Relaxed point defects in ScMoGe (P-62m)

Each is one defect in a periodic cell, named by the atoms that it adds and removes. Nearby atoms may have rearranged, and its site needn't be the most stable one. Unless it was free, the lattice is the bulk crystal's, which may come from another functional.

One Sc vacancy (Ge18Mo18Sc17, net moment 11 μB), relaxed in r2SCAN:
53
Lattice="7.0775 0 -7.2585 -3.5388 6.1293 -7.2585 3.5388 6.1293 7.2585" pbc="T T T"
Ge 3.645 6.129 -12.708
Sc 0.688 6.129 -9.222
Ge 3.649 6.129 -9.188
Sc 4.918 3.692 -9.073
Sc 4.918 8.567 -9.073
Ge 7.058 4.059 -7.261
Mo 2.481 4.869 -7.256
Mo -1.593 6.129 -7.263
Mo 5.434 6.129 -7.333
Mo 2.481 7.39 -7.256
Ge 7.058 8.2 -7.261
Mo 6.164 1.563 -7.24
Ge 3.529 2.06 -7.247
Ge 3.529 10.199 -7.247
Mo 6.164 10.696 -7.24
Sc 1.382 2.395 -5.468
Sc 4.924 3.67 -5.454
Ge 3.772 6.129 -5.465
Sc 4.924 8.588 -5.454
Sc 1.382 9.863 -5.468
Sc 7.816 6.129 -5.439
Mo 6.149 1.56 -3.666
Ge 3.515 2.089 -3.695
Ge -0.014 4.051 -3.67
Mo 2.472 4.844 -3.705
Mo -1.543 6.129 -3.684
Mo 2.472 7.415 -3.705
Ge -0.014 8.207 -3.67
Ge 3.515 10.17 -3.695
Mo 6.149 10.699 -3.666
Ge 7.063 4.073 -3.615
Mo 5.425 6.129 -3.573
Ge 7.063 8.185 -3.615
Sc 1.403 2.413 -1.828
Sc 4.911 3.7 -1.835
Ge 3.58 6.129 -1.786
Sc 7.827 6.129 -1.789
Sc 4.911 8.559 -1.835
Sc 1.403 9.845 -1.828
Sc 0.707 6.129 -1.741
Ge 3.528 2.05 0.01
Mo 2.618 4.55 -0.006
Mo 5.358 6.129 0.009
Mo 2.618 7.708 -0.006
Ge 3.528 10.209 0.01
Sc 1.379 2.453 1.809
Ge 3.52 6.129 1.801
Sc 7.836 6.129 1.798
Sc 1.379 9.805 1.809
Mo 2.637 4.567 3.639
Mo 5.333 6.129 3.608
Mo 2.637 7.692 3.639
Ge 3.569 6.129 5.48

One Mo vacancy (Ge18Mo17Sc18, net moment 11.8 μB), relaxed in r2SCAN:
53
Lattice="7.0775 0 -7.2585 -3.5388 6.1293 -7.2585 3.5388 6.1293 7.2585" pbc="T T T"
Ge 3.765 6.129 -12.687
Sc 4.921 3.711 -9.068
Sc 0.727 6.129 -9.065
Ge 3.526 6.129 -9.065
Sc 4.921 8.548 -9.068
Mo 6.127 1.325 -7.263
Ge 3.55 2.057 -7.259
Ge 7.06 4.047 -7.255
Ge 7.06 8.212 -7.255
Ge 3.55 10.202 -7.259
Mo 6.127 10.934 -7.263
Mo 2.61 4.583 -7.245
Mo 5.346 6.129 -7.246
Mo 2.61 7.675 -7.245
Sc 7.804 6.129 -5.454
Sc 1.413 2.415 -5.428
Sc 4.926 3.72 -5.438
Sc 0.717 6.129 -5.444
Ge 3.525 6.129 -5.411
Sc 4.926 8.538 -5.438
Sc 1.413 9.843 -5.428
Ge 7.088 4.074 -3.653
Ge 7.088 8.185 -3.653
Mo 6.18 1.542 -3.647
Ge 3.543 2.032 -3.608
Ge -0.014 4.094 -3.626
Mo 2.621 4.554 -3.612
Mo 5.356 6.129 -3.623
Mo 2.621 7.705 -3.612
Ge -0.014 8.165 -3.626
Ge 3.543 10.227 -3.608
Mo 6.18 10.716 -3.647
Mo -1.683 6.129 -3.525
Sc 7.812 6.129 -1.883
Sc 1.409 2.457 -1.833
Sc 4.964 3.723 -1.848
Sc 0.74 6.129 -1.797
Ge 3.538 6.129 -1.787
Sc 4.964 8.536 -1.848
Sc 1.409 9.802 -1.833
Ge 3.634 2.146 -0.01
Mo 2.61 4.516 -0.012
Mo 5.4 6.129 -0.009
Mo 2.61 7.743 -0.012
Ge 3.634 10.112 -0.01
Sc 1.418 2.465 1.834
Ge 3.523 6.129 1.752
Sc 1.418 9.793 1.834
Sc 7.832 6.129 1.863
Mo 5.379 6.129 3.514
Mo 2.63 4.582 3.618
Mo 2.63 7.677 3.618
Ge 3.732 6.129 5.401

One Ge vacancy (Ge17Mo18Sc18, net moment 9.2 μB), relaxed in r2SCAN:
53
Lattice="7.0775 0 -7.2585 -3.5388 6.1293 -7.2585 3.5388 6.1293 7.2585" pbc="T T T"
Mo 2.785 4.824 -11.182
Ge 3.614 6.261 -9.239
Sc 4.928 3.764 -9.077
Sc 0.794 6.15 -9.077
Sc 4.986 8.637 -9.059
Ge 3.511 2.099 -7.295
Ge 0.061 4.091 -7.295
Ge 7.033 4.14 -7.281
Mo 2.689 4.658 -7.296
Ge 0.068 8.161 -7.281
Mo 5.258 6.191 -7.22
Mo 2.731 7.649 -7.22
Mo 6.137 1.466 -6.85
Mo -1.8 6.048 -6.85
Mo 6.504 11.267 -6.467
Sc 1.403 2.431 -5.444
Sc 4.906 3.771 -5.427
Sc 0.811 6.135 -5.427
Sc 7.818 6.124 -5.436
Sc 4.944 8.565 -5.422
Sc 1.394 9.834 -5.436
Ge 3.545 6.141 -5.337
Mo 6.094 1.28 -4.329
Mo -1.94 5.918 -4.329
Ge 3.516 2.014 -3.61
Ge -0.015 4.052 -3.61
Ge 7.112 4.096 -3.617
Mo 2.611 4.524 -3.61
Mo 5.382 6.135 -3.583
Mo 2.621 7.729 -3.583
Ge -0.01 8.208 -3.617
Ge 7.095 8.158 -3.587
Ge 3.517 10.224 -3.587
Sc 4.942 3.684 -1.869
Sc 0.718 6.123 -1.869
Sc 1.402 2.429 -1.754
Ge 3.519 6.097 -1.821
Sc 7.78 6.113 -1.773
Sc 4.927 8.535 -1.849
Sc 1.403 9.794 -1.773
Mo 5.352 6.133 -0.062
Mo 2.635 7.702 -0.062
Ge 7.008 4.036 -0.026
Mo 2.622 4.542 -0.011
Ge -0.01 8.087 -0.026
Sc 1.473 2.553 1.786
Sc 7.471 6.107 1.805
Ge 3.55 6.15 1.753
Sc 1.552 9.524 1.805
Mo 2.663 4.614 3.585
Mo 5.267 6.113 3.673
Mo 2.659 7.618 3.673
Ge 3.515 6.09 5.598
